Relaxed crystal structures

NiTa2Se5 (C2/c), relaxed in r2SCAN+rVV10:
{"group": "C2/c", "cell": {"a": 3.497, "b": 12.951, "c": 15.655, "beta": 90.56}, "sites": [["Ta", "8f", 0.9896, 0.2225, 0.1112], ["Ni", "4e", 0, 0.7036, 0.25], ["Se", "8f", 0.5065, 0.0837, 0.1394], ["Se", "8f", 0.9926, 0.1467, 0.9515], ["Se", "4e", 0, 0.3267, 0.25]]}

Ta2NiSe (P4/nmm), relaxed in r2SCAN+rVV10:
{"group": "P4/nmm", "origin": 2, "cell": {"a": 3.277, "c": 12.563}, "sites": [["Ni", "2c", 0.25, 0.25, 0.0517], ["Ta", "2c", 0.25, 0.25, 0.8529], ["Ta", "2c", 0.25, 0.25, 0.2851], ["Se", "2c", 0.25, 0.25, 0.6135]]}

Ta3Ni11Se2 (I4/mmm), relaxed in r2SCAN+rVV10:
{"group": "I4/mmm", "cell": {"a": 3.586, "c": 33.032}, "sites": [["Ta", "2a", 0, 0, 0], ["Ni", "2b", 0, 0, 0.5], ["Ni", "8g", 0, 0.5, 0.0559], ["Ni", "4e", 0, 0, 0.1138], ["Ta", "4e", 0, 0, 0.3889], ["Ni", "8g", 0, 0.5, 0.1674], ["Se", "4e", 0, 0, 0.2856]]}

Ta2NiB2Se (Pmmn), relaxed in r2SCAN+rVV10:
{"group": "Pmmn", "origin": 2, "cell": {"a": 3.227, "b": 3.093, "c": 15.275}, "sites": [["Ni", "2a", 0.25, 0.25, 0.039], ["Ta", "2a", 0.25, 0.25, 0.8694], ["B", "2a", 0.25, 0.25, 0.1865], ["B", "2b", 0.25, 0.75, 0.2397], ["Ta", "2b", 0.25, 0.75, 0.6954], ["Se", "2b", 0.25, 0.75, 0.4086]]}

NiTa2Se4 (P-3m1), relaxed in r2SCAN+rVV10:
{"group": "P-3m1", "cell": {"a": 3.483, "c": 12.629}, "sites": [["Ni", "1a", 0, 0, 0], ["Ta", "2c", 0, 0, 0.2479], ["Se", "2d", "1/3", "2/3", 0.115], ["Se", "2d", "1/3", "2/3", 0.3773]]}

NiTa2Se4 (P3m1), relaxed in r2SCAN+rVV10:
{"group": "P3m1", "cell": {"a": 3.471, "c": 13.194}, "sites": [["Se", "1b", "1/3", "2/3", 0], ["Ta", "1a", 0, 0, 0.1258], ["Se", "1b", "1/3", "2/3", 0.2534], ["Ni", "1a", 0, 0, 0.3385], ["Se", "1a", 0, 0, 0.5122], ["Ta", "1b", "1/3", "2/3", 0.6382], ["Se", "1a", 0, 0, 0.7612]]}

Ni2Ta5Se12 (C2/m), relaxed in r2SCAN+rVV10:
{"group": "C2/m", "cell": {"a": 13.004, "b": 3.494, "c": 19.584, "beta": 108}, "sites": [["Ta", "2a", 0, 0, 0], ["Ta", "4i", 0.6278, 0, 0.1739], ["Ta", "4i", 0.7358, 0, 0.4084], ["Ni", "4i", 0.2003, 0, 0.2908], ["Se", "4i", 0.6528, 0, 0.0412], ["Se", "4i", 0.9697, 0, 0.1238], ["Se", "4i", 0.2773, 0, 0.1989], ["Se", "4i", 0.5777, 0, 0.2898], ["Se", "4i", 0.3627, 0, 0.3838], ["Se", "4i", 0.1269, 0, 0.4584]]}

Ta4W4NiSe (P4/nmm), relaxed in r2SCAN+rVV10:
{"group": "P4/nmm", "origin": 2, "cell": {"a": 3.228, "c": 31.816}, "sites": [["Ni", "2c", 0.25, 0.25, 0.0209], ["Ta", "2c", 0.25, 0.25, 0.9399], ["W", "2c", 0.25, 0.25, 0.1121], ["W", "2c", 0.25, 0.25, 0.8406], ["Ta", "2c", 0.25, 0.25, 0.2115], ["W", "2c", 0.25, 0.25, 0.7385], ["Ta", "2c", 0.25, 0.25, 0.3117], ["W", "2c", 0.25, 0.25, 0.638], ["Ta", "2c", 0.25, 0.25, 0.4108], ["Se", "2c", 0.25, 0.25, 0.5465]]}

Ta3Ni5Se (P4/nmm), relaxed in r2SCAN+rVV10:
{"group": "P4/nmm", "origin": 2, "cell": {"a": 3.163, "c": 25.268}, "sites": [["Ni", "2c", 0.25, 0.25, 0.0256], ["Ta", "2c", 0.25, 0.25, 0.9233], ["Ni", "2c", 0.25, 0.25, 0.1278], ["Ni", "2c", 0.25, 0.25, 0.8206], ["Ta", "2c", 0.25, 0.25, 0.23], ["Ni", "2c", 0.25, 0.25, 0.7168], ["Ni", "2c", 0.25, 0.25, 0.3281], ["Ta", "2c", 0.25, 0.25, 0.6156], ["Se", "2c", 0.25, 0.25, 0.4404]]}

Ta4Mo4NiSe (P4/nmm), relaxed in r2SCAN+rVV10:
{"group": "P4/nmm", "origin": 2, "cell": {"a": 3.227, "c": 31.6}, "sites": [["Ni", "2c", 0.25, 0.25, 0.0209], ["Ta", "2c", 0.25, 0.25, 0.9395], ["Mo", "2c", 0.25, 0.25, 0.1128], ["Mo", "2c", 0.25, 0.25, 0.84], ["Ta", "2c", 0.25, 0.25, 0.2127], ["Mo", "2c", 0.25, 0.25, 0.7379], ["Ta", "2c", 0.25, 0.25, 0.3126], ["Mo", "2c", 0.25, 0.25, 0.637], ["Ta", "2c", 0.25, 0.25, 0.4114], ["Se", "2c", 0.25, 0.25, 0.5463]]}

Ta2Mo3 (I4/mmm), no spin, relaxed in r2SCAN+rVV10:
{"group": "I4/mmm", "cell": {"a": 3.19, "c": 16.04}, "sites": [["Mo", "2a", 0, 0, 0], ["Ta", "4e", 0, 0, 0.4007], ["Mo", "4e", 0, 0, 0.2034]]}
